Relaxed structures from a DFT study of the etch step (*O)SiF3 + CH3F(g) → *OCH3 + SiF4(g) (CH3F breaking the last Si-O back bond; once the site has reacted with 2 HF) on amorphous SiO2 with 4.1 OH per nm²

They can include metastable forms, forms that only their symmetry keeps from distorting, and reference structures, such as a clean host or a free molecule. Many lattices were held, and may come from another functional. Learned potentials proposed many of the starting structures, and made any amorphous part.

A slab (1 C, 4 F, 16 H, 59 O and 29 Si atoms), relaxed in r2SCAN+rVV10 with the first 34 atoms held:
109
Lattice="12.0481 0 0 -0.1842 12.0409 0 0 0 27.5" pbc="T T F"
H 6.495 8.504 6
H 1.397 2.37 6.221
H 5.891 4.253 6.189
H 11.44 11.547 6.235
O 0.269 11.591 6.618
O 0.771 2.226 6.933
O 8.161 3.645 7.092
H 10.633 4.226 7.212
Si 6.606 3.958 7.436
Si 6.571 8.685 7.449
Si 0.771 0.764 7.654
O 7.192 10.182 7.743
H 2.94 4.14 7.884
Si 9.444 3.98 8.027
O 5.941 2.668 8.148
O 7.549 7.546 8.092
O 5.076 8.57 8.086
O 2.237 0.405 8.21
O 6.488 5.182 8.481
O 9.145 0.083 8.704
O 11.695 0.874 8.784
O 9.067 5.368 8.81
O 3.884 10.753 8.875
O 9.703 2.679 8.951
Si 7.654 6.183 8.968
Si 7.948 10.878 9
Si 3.326 0.06 9.347
Si 10.2 1.178 9.301
Si 4.285 9.267 9.312
O 8.806 9.659 9.647
O 2.968 8.441 9.835
O 6.863 11.426 10.101
O 5.329 9.28 10.562
O 2.308 11.819 10.685
Si 2.953 4.272 9.349
O 2.966 5.869 9.498
Si 5.346 2.52 9.647
O 4.479 1.152 9.662
O 4.324 3.712 10.001
O 1.728 3.569 10.179
O 7.336 6.458 10.527
Si 2.864 7.024 10.595
O 6.58 2.667 10.682
O 10.271 1.054 10.907
Si 9.256 9.517 11.202
O 1.449 6.794 11.355
O 10.799 9.89 11.425
O 4.166 7.038 11.576
Si 1.286 3.253 11.719
Si 7.143 11.531 11.712
O 11.718 3.102 11.767
O 9.002 8.03 11.751
O 9.037 3.165 11.894
Si 4.984 8.414 11.922
Si 10.376 2.232 12.021
Si 7.526 2.54 11.99
Si 7.678 7.123 11.95
O 7.786 0.961 12.143
O 8.362 10.541 12.07
Si 2.043 0.263 12.152
O 2.011 1.892 12.258
O 0.349 11.768 12.296
O 6.432 8.012 12.509
O 1.7 4.522 12.667
Si 11.621 10.418 12.704
O 5.944 11.183 12.744
Si 1.22 6.077 12.797
O 4.007 9.242 12.897
O 8.002 6.033 13.086
O 0.562 9.221 13.127
O 6.756 3.083 13.305
O 2.78 11.598 13.28
O 11.739 6.122 13.356
O 10.439 1.557 13.487
O 2.04 7.049 13.827
H 7.228 3.681 13.918
O 10.655 10.927 13.927
Si 3.433 10.288 13.995
Si 1.286 8.412 14.345
H 6.552 1.472 14.375
Si 6.089 11.254 14.396
Si 10.871 0.398 14.525
Si 8.242 6.235 14.681
O 6.698 0.673 14.908
Si 11.31 6.526 14.897
O 9.73 6.828 14.924
O 2.367 9.467 14.924
O 7.166 10.152 14.947
O 4.639 10.779 14.94
H 8.067 10.483 15.041
O 0.311 0.651 15.118
O 8.097 4.692 15.212
H 7.125 8.127 15.23
H 0.587 1.547 15.331
O 0.103 7.871 15.321
O 7.167 7.175 15.419
O 9.761 0.44 15.734
O 11.718 5.368 15.948
H 11.175 4.577 16.027
H 7.854 4.503 16.122
F 10.561 2.741 16.551
Si 9.534 1.555 16.857
F 8.14 2.265 16.874
F 7.547 11.703 17.528
H 7.387 9.722 17.907
H 9.049 10.4 17.937
C 8.005 10.567 18.209
F 9.905 1.057 18.294
H 7.918 10.757 19.279

A slab (1 C, 4 F, 16 H, 59 O and 29 Si atoms), relaxed in r2SCAN+rVV10 with the first 34 atoms held:
109
Lattice="12.0481 0 0 -0.1842 12.0409 0 0 0 27.5" pbc="T T F"
H 6.495 8.504 6
H 1.397 2.37 6.221
H 5.891 4.253 6.189
H 11.44 11.547 6.235
O 0.269 11.591 6.618
O 0.771 2.226 6.933
O 8.161 3.645 7.092
H 10.633 4.226 7.212
Si 6.606 3.958 7.436
Si 6.571 8.685 7.449
Si 0.771 0.764 7.654
O 7.192 10.182 7.743
H 2.94 4.14 7.884
Si 9.444 3.98 8.027
O 5.941 2.668 8.148
O 7.549 7.546 8.092
O 5.076 8.57 8.086
O 2.237 0.405 8.21
O 6.488 5.182 8.481
O 9.145 0.083 8.704
O 11.695 0.874 8.784
O 9.067 5.368 8.81
O 3.884 10.753 8.875
O 9.703 2.679 8.951
Si 7.654 6.183 8.968
Si 7.948 10.878 9
Si 3.326 0.06 9.347
Si 10.2 1.178 9.301
Si 4.285 9.267 9.312
O 8.806 9.659 9.647
O 2.968 8.441 9.835
O 6.863 11.426 10.101
O 5.329 9.28 10.562
O 2.308 11.819 10.685
Si 2.945 4.276 9.35
O 2.967 5.873 9.498
O 4.482 1.15 9.658
Si 5.344 2.522 9.651
O 4.314 3.709 9.999
O 1.712 3.59 10.185
O 7.334 6.453 10.526
Si 2.856 7.025 10.597
O 6.567 2.668 10.703
O 10.263 1.05 10.907
Si 9.237 9.508 11.207
O 1.442 6.799 11.355
O 10.767 9.909 11.445
O 4.156 7.042 11.582
Si 1.275 3.265 11.725
Si 7.127 11.539 11.703
O 11.712 3.081 11.786
O 8.993 8.021 11.759
O 9.032 3.156 11.905
Si 4.979 8.414 11.923
Si 10.366 2.216 12.034
Si 7.521 2.533 12.01
Si 7.67 7.103 11.955
Si 2.039 0.283 12.143
O 7.798 0.952 12.134
O 8.315 10.505 12.095
O 2.027 1.91 12.243
O 0.336 11.8 12.247
O 6.427 8.003 12.502
O 1.669 4.537 12.677
Si 11.639 10.444 12.686
O 5.902 11.209 12.704
Si 1.194 6.094 12.801
O 4.015 9.25 12.907
O 7.987 6.01 13.087
O 0.613 9.259 13.06
O 6.767 3.042 13.345
O 11.71 6.165 13.347
O 2.77 11.608 13.268
O 10.407 1.521 13.496
O 2.013 7.069 13.832
H 7.237 3.635 13.962
Si 3.422 10.305 13.989
O 10.727 10.95 13.957
H 7.876 9.906 14.177
Si 1.276 8.452 14.316
Si 6.088 11.157 14.347
Si 11.003 0.437 14.527
H 6.703 1.335 14.528
Si 8.234 6.215 14.685
O 7.096 9.928 14.749
O 6.878 0.475 14.939
O 0.505 0.696 14.925
Si 11.282 6.604 14.883
O 9.696 6.886 14.898
O 2.357 9.491 14.919
O 4.626 10.808 14.938
O 8.159 4.675 15.223
O 0.046 7.979 15.263
H 7.024 8.051 15.255
H 0.737 1.525 15.352
O 7.116 7.099 15.425
O 10.057 0.526 15.9
F 10.898 2.791 15.896
H 9.48 10.517 15.931
H 11.275 4.674 16.047
O 11.746 5.508 15.966
H 8.088 4.519 16.172
F 8.285 2.104 16.569
C 9.396 11.374 16.594
H 8.353 11.548 16.849
Si 9.798 2.303 16.96
H 10.005 11.227 17.484
F 9.629 3.756 17.639
F 10.348 1.488 18.187

A slab (1 C, 4 F, 16 H, 59 O and 29 Si atoms), relaxed in r2SCAN+rVV10 with the first 34 atoms held:
109
Lattice="12.0481 0 0 -0.1842 12.0409 0 0 0 27.5" pbc="T T F"
H 6.495 8.504 6
H 1.397 2.37 6.221
H 5.891 4.253 6.189
H 11.44 11.547 6.235
O 0.269 11.591 6.618
O 0.771 2.226 6.933
O 8.161 3.645 7.092
H 10.633 4.226 7.212
Si 6.606 3.958 7.436
Si 6.571 8.685 7.449
Si 0.771 0.764 7.654
O 7.192 10.182 7.743
H 2.94 4.14 7.884
Si 9.444 3.98 8.027
O 5.941 2.668 8.148
O 7.549 7.546 8.092
O 5.076 8.57 8.086
O 2.237 0.405 8.21
O 6.488 5.182 8.481
O 9.145 0.083 8.704
O 11.695 0.874 8.784
O 9.067 5.368 8.81
O 3.884 10.753 8.875
O 9.703 2.679 8.951
Si 7.654 6.183 8.968
Si 7.948 10.878 9
Si 3.326 0.06 9.347
Si 10.2 1.178 9.301
Si 4.285 9.267 9.312
O 8.806 9.659 9.647
O 2.968 8.441 9.835
O 6.863 11.426 10.101
O 5.329 9.28 10.562
O 2.308 11.819 10.685
Si 2.945 4.27 9.351
O 2.971 5.868 9.489
Si 5.346 2.52 9.648
O 4.484 1.149 9.658
O 4.315 3.705 10
O 1.713 3.58 10.187
O 7.35 6.46 10.531
Si 2.866 7.02 10.589
O 6.584 2.674 10.682
O 10.259 1.041 10.907
Si 9.262 9.525 11.199
O 1.452 6.788 11.346
O 10.809 9.9 11.387
O 4.17 7.034 11.568
Si 1.283 3.247 11.73
Si 7.139 11.537 11.706
O 11.721 3.053 11.805
O 9.007 8.042 11.763
O 9.047 3.149 11.916
Si 4.983 8.412 11.919
Si 7.528 2.544 11.993
Si 7.685 7.128 11.953
Si 10.372 2.188 12.053
O 8.361 10.546 12.074
Si 2.054 0.273 12.152
O 7.772 0.963 12.151
O 2.045 1.901 12.251
O 0.354 11.792 12.281
O 6.433 8.015 12.503
O 1.679 4.526 12.673
Si 11.651 10.419 12.657
O 5.928 11.192 12.724
Si 1.205 6.081 12.788
O 4.002 9.238 12.892
O 0.627 9.233 13.035
O 8.004 6.046 13.102
O 6.75 3.094 13.303
O 11.714 6.15 13.324
O 2.793 11.603 13.276
O 10.399 1.487 13.507
O 2.017 7.051 13.828
H 7.2 3.718 13.902
O 10.686 10.866 13.894
Si 3.432 10.287 13.989
Si 1.279 8.438 14.302
H 6.559 1.474 14.394
Si 6.073 11.254 14.373
Si 10.848 0.329 14.546
H 8.079 10.341 14.608
Si 8.202 6.286 14.702
O 6.645 0.665 14.923
Si 11.318 6.561 14.873
O 2.355 9.477 14.912
O 7.174 10.149 14.883
O 4.643 10.755 14.941
O 9.726 6.756 14.961
O 0.311 0.582 15.101
O 0.045 7.957 15.247
H 7.122 8.252 15.19
O 7.911 4.798 15.341
O 7.161 7.298 15.382
H 0.503 1.402 15.56
O 9.742 0.319 15.737
H 11.411 4.601 15.92
O 11.855 5.455 15.921
F 10.341 3.064 16.03
H 7.266 4.798 16.057
H 9.734 10.345 16.288
C 9.568 11.329 16.737
F 7.937 2.377 16.826
Si 9.354 2.858 17.242
H 8.594 11.341 17.226
H 10.353 11.519 17.473
F 9.22 4.243 17.96
F 10.011 1.862 18.25

A slab (1 C, 4 F, 16 H, 59 O and 29 Si atoms), relaxed in r2SCAN+rVV10 with the first 34 atoms held:
109
Lattice="12.0481 0 0 -0.1842 12.0409 0 0 0 27.5" pbc="T T F"
H 6.495 8.504 6
H 1.397 2.37 6.221
H 5.891 4.253 6.189
H 11.44 11.547 6.235
O 0.269 11.591 6.618
O 0.771 2.226 6.933
O 8.161 3.645 7.092
H 10.633 4.226 7.212
Si 6.606 3.958 7.436
Si 6.571 8.685 7.449
Si 0.771 0.764 7.654
O 7.192 10.182 7.743
H 2.94 4.14 7.884
Si 9.444 3.98 8.027
O 5.941 2.668 8.148
O 7.549 7.546 8.092
O 5.076 8.57 8.086
O 2.237 0.405 8.21
O 6.488 5.182 8.481
O 9.145 0.083 8.704
O 11.695 0.874 8.784
O 9.067 5.368 8.81
O 3.884 10.753 8.875
O 9.703 2.679 8.951
Si 7.654 6.183 8.968
Si 7.948 10.878 9
Si 3.326 0.06 9.347
Si 10.2 1.178 9.301
Si 4.285 9.267 9.312
O 8.806 9.659 9.647
O 2.968 8.441 9.835
O 6.863 11.426 10.101
O 5.329 9.28 10.562
O 2.308 11.819 10.685
Si 2.952 4.267 9.349
O 2.974 5.866 9.488
O 4.482 1.15 9.66
Si 5.35 2.518 9.65
O 4.322 3.707 10.001
O 1.723 3.573 10.182
O 7.343 6.47 10.526
Si 2.873 7.019 10.585
O 6.584 2.664 10.688
O 10.272 1.045 10.906
Si 9.267 9.523 11.197
O 1.456 6.791 11.341
O 10.813 9.905 11.393
O 4.175 7.032 11.566
Si 1.29 3.243 11.724
Si 7.144 11.529 11.71
O 11.726 3.071 11.788
O 9.017 8.036 11.751
O 9.046 3.149 11.905
Si 7.688 7.133 11.949
Si 4.989 8.409 11.918
Si 10.379 2.205 12.038
Si 7.531 2.536 11.999
O 8.364 10.539 12.068
Si 2.057 0.265 12.156
O 7.786 0.955 12.15
O 2.039 1.891 12.248
O 0.367 11.771 12.335
O 6.44 8.023 12.503
O 1.708 4.52 12.663
Si 11.629 10.411 12.687
O 5.94 11.19 12.743
Si 1.226 6.072 12.777
O 4.004 9.23 12.893
O 8.006 6.043 13.082
O 0.564 9.2 13.099
O 6.758 3.067 13.317
O 11.746 6.113 13.337
O 2.798 11.596 13.28
O 10.429 1.499 13.488
O 2.042 7.038 13.82
H 7.222 3.661 13.943
O 10.638 10.871 13.897
Si 3.437 10.277 13.99
Si 1.283 8.405 14.326
H 6.541 1.481 14.379
Si 6.079 11.253 14.392
Si 10.74 0.327 14.547
Si 8.241 6.228 14.68
O 6.647 0.684 14.929
Si 11.306 6.502 14.873
O 9.735 6.815 14.939
O 2.355 9.465 14.911
O 7.181 10.177 14.937
O 4.641 10.755 14.943
H 8.087 10.515 14.959
O 8.048 4.69 15.173
H 7.156 8.148 15.224
O 0.041 0.765 15.324
O 0.105 7.849 15.304
O 7.18 7.195 15.404
O 9.464 0.212 15.565
O 11.558 5.281 15.907
H 0.388 4.91 16.015
H 0.296 0.191 16.055
H 8.251 4.375 16.056
H 9.901 9.275 16.174
F 8.322 2.331 16.666
Si 8.868 0.872 16.89
F 11.39 10.451 16.89
C 10.328 9.567 17.134
F 7.566 12.009 17.504
H 10.729 8.694 17.647
H 9.593 10.079 17.758
F 10 0.999 17.975

A slab (1 C, 4 F, 16 H, 59 O and 29 Si atoms), relaxed in r2SCAN+rVV10 with the first 34 atoms held:
109
Lattice="12.0481 0 0 -0.1842 12.0409 0 0 0 27.5" pbc="T T F"
H 6.495 8.504 6
H 1.397 2.37 6.221
H 5.891 4.253 6.189
H 11.44 11.547 6.235
O 0.269 11.591 6.618
O 0.771 2.226 6.933
O 8.161 3.645 7.092
H 10.633 4.226 7.212
Si 6.606 3.958 7.436
Si 6.571 8.685 7.449
Si 0.771 0.764 7.654
O 7.192 10.182 7.743
H 2.94 4.14 7.884
Si 9.444 3.98 8.027
O 5.941 2.668 8.148
O 7.549 7.546 8.092
O 5.076 8.57 8.086
O 2.237 0.405 8.21
O 6.488 5.182 8.481
O 9.145 0.083 8.704
O 11.695 0.874 8.784
O 9.067 5.368 8.81
O 3.884 10.753 8.875
O 9.703 2.679 8.951
Si 7.654 6.183 8.968
Si 7.948 10.878 9
Si 3.326 0.06 9.347
Si 10.2 1.178 9.301
Si 4.285 9.267 9.312
O 8.806 9.659 9.647
O 2.968 8.441 9.835
O 6.863 11.426 10.101
O 5.329 9.28 10.562
O 2.308 11.819 10.685
Si 2.954 4.272 9.349
O 2.964 5.868 9.503
Si 5.347 2.521 9.648
O 4.476 1.154 9.662
O 4.324 3.713 9.999
O 1.73 3.557 10.175
O 7.34 6.463 10.528
Si 2.863 7.025 10.598
O 6.581 2.67 10.68
O 10.264 1.051 10.905
Si 9.27 9.52 11.197
O 1.447 6.796 11.355
O 10.819 9.884 11.408
O 4.164 7.045 11.58
Si 1.276 3.255 11.712
Si 7.155 11.524 11.717
O 11.71 3.102 11.752
O 9.006 8.035 11.751
O 9.03 3.159 11.899
Si 4.983 8.422 11.927
Si 10.37 2.228 12.018
Si 7.516 2.543 11.996
Si 7.68 7.13 11.951
Si 2.04 0.262 12.144
O 8.395 10.56 12.056
O 7.759 0.963 12.155
O 1.992 1.891 12.272
O 0.348 11.774 12.307
O 6.432 8.02 12.507
O 1.698 4.522 12.656
Si 11.621 10.413 12.699
Si 1.218 6.077 12.795
O 5.981 11.137 12.768
O 4.002 9.255 12.897
O 7.999 6.042 13.092
O 0.564 9.216 13.123
O 6.736 3.094 13.302
O 2.763 11.607 13.286
O 11.738 6.117 13.356
O 10.452 1.544 13.475
O 2.038 7.046 13.827
H 7.184 3.706 13.915
O 10.66 10.92 13.917
Si 3.426 10.296 13.999
Si 1.283 8.409 14.344
H 6.539 1.465 14.407
Si 6.096 11.245 14.416
Si 10.861 0.391 14.528
Si 8.221 6.269 14.688
H 0.872 1.306 14.8
O 6.693 0.667 14.937
Si 11.31 6.506 14.9
O 9.731 6.806 14.935
O 2.36 9.467 14.924
O 4.616 10.819 14.938
O 7.169 10.151 14.97
O 0.236 0.733 15.234
H 7.14 8.213 15.187
O 8.007 4.749 15.259
O 0.098 7.861 15.321
O 7.176 7.261 15.394
O 9.768 0.404 15.732
H 7.684 10.406 15.755
O 11.727 5.346 15.943
H 9.884 9.41 15.965
H 11.16 4.579 16.07
H 7.772 4.63 16.183
F 10.076 2.781 16.764
Si 9.602 1.293 17.044
C 9.804 9.553 17.043
F 8.629 10.295 17.304
H 10.65 10.124 17.425
F 8.115 1.378 17.511
H 9.71 8.598 17.558
F 10.469 0.747 18.229

A slab (1 C, 4 F, 16 H, 59 O and 29 Si atoms), relaxed in r2SCAN+rVV10 with the first 34 atoms held:
109
Lattice="12.0481 0 0 -0.1842 12.0409 0 0 0 27.5" pbc="T T F"
H 6.495 8.504 6
H 1.397 2.37 6.221
H 5.891 4.253 6.189
H 11.44 11.547 6.235
O 0.269 11.591 6.618
O 0.771 2.226 6.933
O 8.161 3.645 7.092
H 10.633 4.226 7.212
Si 6.606 3.958 7.436
Si 6.571 8.685 7.449
Si 0.771 0.764 7.654
O 7.192 10.182 7.743
H 2.94 4.14 7.884
Si 9.444 3.98 8.027
O 5.941 2.668 8.148
O 7.549 7.546 8.092
O 5.076 8.57 8.086
O 2.237 0.405 8.21
O 6.488 5.182 8.481
O 9.145 0.083 8.704
O 11.695 0.874 8.784
O 9.067 5.368 8.81
O 3.884 10.753 8.875
O 9.703 2.679 8.951
Si 7.654 6.183 8.968
Si 7.948 10.878 9
Si 3.326 0.06 9.347
Si 10.2 1.178 9.301
Si 4.285 9.267 9.312
O 8.806 9.659 9.647
O 2.968 8.441 9.835
O 6.863 11.426 10.101
O 5.329 9.28 10.562
O 2.308 11.819 10.685
Si 2.946 4.266 9.35
O 2.976 5.865 9.49
Si 5.348 2.519 9.65
O 4.483 1.148 9.66
O 4.314 3.702 10.002
O 1.712 3.576 10.182
O 7.345 6.473 10.526
Si 2.877 7.02 10.585
O 6.584 2.675 10.683
O 10.269 1.043 10.905
Si 9.271 9.524 11.195
O 1.46 6.79 11.342
O 10.823 9.894 11.384
O 4.176 7.036 11.569
Si 1.287 3.241 11.725
Si 7.149 11.527 11.713
O 11.724 3.06 11.807
O 9.017 8.04 11.754
O 9.045 3.147 11.911
Si 4.991 8.413 11.921
Si 10.372 2.196 12.044
Si 7.525 2.543 11.997
Si 7.688 7.136 11.951
O 7.77 0.961 12.147
O 8.387 10.557 12.062
Si 2.056 0.269 12.152
O 2.043 1.893 12.246
O 0.363 11.776 12.321
O 6.441 8.028 12.505
O 1.71 4.517 12.663
Si 11.646 10.403 12.669
Si 1.234 6.069 12.776
O 5.961 11.168 12.758
O 4.004 9.235 12.895
O 8.004 6.045 13.083
O 0.596 9.199 13.07
O 6.748 3.084 13.308
O 11.754 6.117 13.335
O 2.79 11.602 13.281
O 10.404 1.474 13.489
O 2.052 7.032 13.822
H 7.216 3.669 13.942
O 10.675 10.847 13.903
Si 3.443 10.289 13.988
Si 1.299 8.407 14.308
H 6.533 1.498 14.363
Si 6.09 11.269 14.408
Si 10.749 0.305 14.539
Si 8.244 6.221 14.683
O 6.657 0.708 14.918
Si 11.319 6.507 14.871
O 9.747 6.786 14.941
O 2.356 9.474 14.91
O 4.636 10.784 14.941
O 7.183 10.204 14.984
O 8.028 4.687 15.176
O 0.072 0.773 15.271
O 0.108 7.871 15.286
H 7.197 8.162 15.252
H 8.021 10.597 15.264
O 7.195 7.203 15.403
O 9.525 0.171 15.615
O 11.606 5.302 15.915
H 0.435 0.244 15.985
H 8.37 4.321 15.996
H 10.026 9.276 15.965
H 0.455 5.001 16.074
F 8.741 2.425 16.675
Si 9.037 0.899 16.958
C 10.22 9.402 17.03
H 11.158 9.94 17.187
H 10.258 8.431 17.526
F 7.749 0.268 17.564
F 9.179 10.147 17.589
F 10.187 0.881 18.028

A slab (1 C, 4 F, 16 H, 59 O and 29 Si atoms), relaxed in r2SCAN+rVV10 with the first 34 atoms held:
109
Lattice="12.0481 0 0 -0.1842 12.0409 0 0 0 27.5" pbc="T T F"
H 6.495 8.504 6
H 1.397 2.37 6.221
H 5.891 4.253 6.189
H 11.44 11.547 6.235
O 0.269 11.591 6.618
O 0.771 2.226 6.933
O 8.161 3.645 7.092
H 10.633 4.226 7.212
Si 6.606 3.958 7.436
Si 6.571 8.685 7.449
Si 0.771 0.764 7.654
O 7.192 10.182 7.743
H 2.94 4.14 7.884
Si 9.444 3.98 8.027
O 5.941 2.668 8.148
O 7.549 7.546 8.092
O 5.076 8.57 8.086
O 2.237 0.405 8.21
O 6.488 5.182 8.481
O 9.145 0.083 8.704
O 11.695 0.874 8.784
O 9.067 5.368 8.81
O 3.884 10.753 8.875
O 9.703 2.679 8.951
Si 7.654 6.183 8.968
Si 7.948 10.878 9
Si 3.326 0.06 9.347
Si 10.2 1.178 9.301
Si 4.285 9.267 9.312
O 8.806 9.659 9.647
O 2.968 8.441 9.835
O 6.863 11.426 10.101
O 5.329 9.28 10.562
O 2.308 11.819 10.685
Si 2.956 4.273 9.347
O 2.969 5.87 9.49
Si 5.346 2.52 9.647
O 4.478 1.153 9.659
O 4.326 3.714 9.999
O 1.73 3.567 10.175
O 7.34 6.459 10.528
Si 2.864 7.022 10.591
O 6.582 2.664 10.68
O 10.269 1.052 10.907
Si 9.256 9.519 11.202
O 1.449 6.79 11.347
O 10.799 9.897 11.42
O 4.168 7.035 11.569
Si 1.287 3.252 11.714
Si 7.142 11.533 11.71
O 11.72 3.098 11.756
O 9.003 8.031 11.753
O 9.038 3.164 11.891
Si 4.983 8.412 11.92
Si 10.378 2.231 12.018
Si 7.527 2.542 11.99
Si 7.679 7.124 11.952
O 7.786 0.962 12.146
O 8.36 10.542 12.07
Si 2.047 0.263 12.153
O 2.013 1.892 12.254
O 0.354 11.769 12.302
O 6.431 8.013 12.507
O 1.7 4.522 12.66
Si 11.623 10.418 12.701
O 5.939 11.188 12.739
Si 1.217 6.076 12.79
O 4.001 9.24 12.891
O 7.997 6.035 13.092
O 0.56 9.216 13.118
O 6.751 3.088 13.3
O 11.736 6.124 13.346
O 2.787 11.599 13.279
O 10.446 1.557 13.485
O 2.038 7.048 13.818
H 7.211 3.689 13.917
O 10.655 10.925 13.925
Si 3.433 10.284 13.993
Si 1.283 8.41 14.339
H 6.538 1.474 14.376
Si 6.086 11.256 14.39
Si 10.867 0.396 14.524
Si 8.231 6.246 14.688
O 6.682 0.676 14.909
Si 11.31 6.517 14.891
O 9.729 6.814 14.926
O 2.362 9.465 14.918
O 7.179 10.163 14.929
O 4.644 10.763 14.938
H 8.081 10.501 14.999
O 0.301 0.65 15.134
O 8.055 4.713 15.238
H 7.144 8.165 15.219
H 0.574 1.546 15.345
O 0.1 7.865 15.314
O 7.169 7.212 15.412
O 9.747 0.427 15.722
O 11.731 5.352 15.928
H 11.173 4.577 16.042
H 7.797 4.549 16.149
F 10.504 2.735 16.557
Si 9.532 1.508 16.883
F 8.115 2.165 16.971
H 9.152 10.184 17.348
F 7.682 11.568 17.567
H 7.535 9.567 17.821
C 8.269 10.36 17.966
F 9.99 0.995 18.289
H 8.553 10.45 19.015

A slab (1 C, 16 H, 59 O and 28 Si atoms), relaxed in r2SCAN+rVV10 with the first 34 atoms held:
104
Lattice="12.0481 0 0 -0.1842 12.0409 0 0 0 27.5" pbc="T T F"
H 6.495 8.504 6
H 1.397 2.37 6.221
H 5.891 4.253 6.189
H 11.44 11.547 6.235
O 0.269 11.591 6.618
O 0.771 2.226 6.933
O 8.161 3.645 7.092
H 10.633 4.226 7.212
Si 6.606 3.958 7.436
Si 6.571 8.685 7.449
Si 0.771 0.764 7.654
O 7.192 10.182 7.743
H 2.94 4.14 7.884
Si 9.444 3.98 8.027
O 5.941 2.668 8.148
O 7.549 7.546 8.092
O 5.076 8.57 8.086
O 2.237 0.405 8.21
O 6.488 5.182 8.481
O 9.145 0.083 8.704
O 11.695 0.874 8.784
O 9.067 5.368 8.81
O 3.884 10.753 8.875
O 9.703 2.679 8.951
Si 7.654 6.183 8.968
Si 7.948 10.878 9
Si 3.326 0.06 9.347
Si 10.2 1.178 9.301
Si 4.285 9.267 9.312
O 8.806 9.659 9.647
O 2.968 8.441 9.835
O 6.863 11.426 10.101
O 5.329 9.28 10.562
O 2.308 11.819 10.685
Si 2.949 4.267 9.35
O 2.967 5.865 9.492
Si 5.348 2.519 9.647
O 4.481 1.15 9.661
O 4.319 3.705 10.003
O 1.719 3.567 10.183
O 7.355 6.464 10.532
Si 2.872 7.02 10.589
O 6.594 2.67 10.667
O 10.26 1.04 10.906
Si 9.275 9.532 11.196
O 1.458 6.789 11.35
O 10.828 9.897 11.372
O 4.177 7.031 11.564
Si 1.285 3.239 11.724
Si 7.145 11.53 11.715
O 11.723 3.054 11.8
O 9.016 8.049 11.758
O 9.046 3.147 11.916
Si 4.988 8.411 11.918
Si 10.372 2.189 12.048
Si 7.525 2.549 11.987
Si 7.693 7.139 11.953
O 8.39 10.567 12.058
Si 2.061 0.264 12.155
O 7.754 0.968 12.166
O 2.038 1.892 12.26
O 0.368 11.777 12.32
O 6.438 8.022 12.501
O 1.694 4.515 12.666
Si 11.651 10.4 12.663
Si 1.216 6.069 12.783
O 5.952 11.168 12.751
O 3.991 9.229 12.883
O 0.609 9.199 13.05
O 8.015 6.061 13.104
O 6.723 3.121 13.273
O 11.731 6.126 13.332
O 2.801 11.6 13.28
O 10.413 1.479 13.496
O 2.033 7.027 13.834
H 7.147 3.742 13.893
O 10.675 10.83 13.888
Si 3.438 10.276 13.988
H 6.414 1.558 14.295
Si 1.288 8.417 14.306
Si 6.058 11.314 14.403
Si 10.712 0.27 14.54
Si 8.216 6.301 14.701
O 6.452 0.792 14.892
Si 11.333 6.521 14.88
O 2.357 9.464 14.909
O 4.642 10.734 14.943
O 9.752 6.724 14.978
O 7.222 10.362 15.019
H 7.295 8.331 15.234
H 8.048 10.849 15.225
H 0.319 1.543 15.348
O 7.865 4.811 15.288
O 0.088 7.901 15.281
O 0.017 0.632 15.363
O 7.229 7.371 15.376
O 9.442 0.088 15.545
H 8.838 2.051 15.915
O 11.767 5.324 15.894
H 7.596 4.746 16.208
H 0.506 5.47 16.424
C 9.078 1.131 16.457
H 8.191 0.803 16.998
H 9.896 1.312 17.16

A slab (1 C, 16 H, 59 O and 28 Si atoms), relaxed in r2SCAN+rVV10 with the first 34 atoms held:
104
Lattice="12.0481 0 0 -0.1842 12.0409 0 0 0 27.5" pbc="T T F"
H 6.495 8.504 6
H 1.397 2.37 6.221
H 5.891 4.253 6.189
H 11.44 11.547 6.235
O 0.269 11.591 6.618
O 0.771 2.226 6.933
O 8.161 3.645 7.092
H 10.633 4.226 7.212
Si 6.606 3.958 7.436
Si 6.571 8.685 7.449
Si 0.771 0.764 7.654
O 7.192 10.182 7.743
H 2.94 4.14 7.884
Si 9.444 3.98 8.027
O 5.941 2.668 8.148
O 7.549 7.546 8.092
O 5.076 8.57 8.086
O 2.237 0.405 8.21
O 6.488 5.182 8.481
O 9.145 0.083 8.704
O 11.695 0.874 8.784
O 9.067 5.368 8.81
O 3.884 10.753 8.875
O 9.703 2.679 8.951
Si 7.654 6.183 8.968
Si 7.948 10.878 9
Si 3.326 0.06 9.347
Si 10.2 1.178 9.301
Si 4.285 9.267 9.312
O 8.806 9.659 9.647
O 2.968 8.441 9.835
O 6.863 11.426 10.101
O 5.329 9.28 10.562
O 2.308 11.819 10.685
Si 2.946 4.264 9.352
O 2.966 5.863 9.493
Si 5.348 2.518 9.647
O 4.482 1.149 9.66
O 4.317 3.703 10.003
O 1.716 3.568 10.188
O 7.354 6.465 10.531
Si 2.873 7.02 10.588
O 6.595 2.666 10.665
O 10.261 1.036 10.905
Si 9.267 9.535 11.199
O 1.459 6.789 11.351
O 10.819 9.904 11.383
O 4.178 7.03 11.563
Si 1.287 3.234 11.73
Si 7.137 11.537 11.714
O 11.727 3.039 11.819
O 9.015 8.05 11.759
O 9.051 3.146 11.912
Si 4.989 8.41 11.918
Si 7.528 2.551 11.985
Si 7.693 7.139 11.952
Si 10.369 2.18 12.051
O 8.371 10.561 12.064
Si 2.064 0.264 12.156
O 7.763 0.97 12.166
O 2.05 1.892 12.261
O 0.368 11.78 12.312
O 6.439 8.022 12.503
O 1.692 4.514 12.67
Si 11.658 10.403 12.663
O 5.925 11.203 12.738
Si 1.217 6.068 12.783
O 3.993 9.226 12.884
O 0.621 9.201 13.039
O 8.02 6.061 13.101
O 6.725 3.136 13.262
O 11.732 6.129 13.334
O 2.8 11.595 13.281
O 10.387 1.459 13.496
O 2.032 7.025 13.837
H 7.172 3.72 13.903
O 10.701 10.832 13.905
Si 3.441 10.274 13.989
H 6.395 1.616 14.286
Si 1.292 8.419 14.3
Si 6.03 11.37 14.39
Si 10.742 0.284 14.548
Si 8.227 6.28 14.698
O 6.356 0.85 14.882
Si 11.338 6.526 14.881
O 2.36 9.462 14.91
O 4.645 10.731 14.944
O 9.757 6.723 14.989
O 7.236 10.452 14.986
H 8.058 10.967 15.104
H 7.301 8.298 15.224
O 0.094 0.605 15.31
O 7.898 4.778 15.253
O 0.086 7.913 15.273
O 7.235 7.343 15.385
H 0.322 1.526 15.458
O 9.493 0.191 15.593
O 11.774 5.342 15.909
H 7.822 4.619 16.196
H 0.568 5.451 16.356
H 9.835 10.704 16.922
C 9.482 11.741 16.929
H 8.509 11.786 17.419
H 10.382 0.319 17.473
